Relaxed crystal structures

DyBiTe (P4/nmm), relaxed in r2SCAN+rVV10:
{"group": "P4/nmm", "origin": 2, "cell": {"a": 4.347, "c": 9.271}, "sites": [["Dy", "2c", 0.25, 0.25, 0.2845], ["Bi", "2a", 0.75, 0.25, 0], ["Te", "2c", 0.25, 0.25, 0.6247]]}
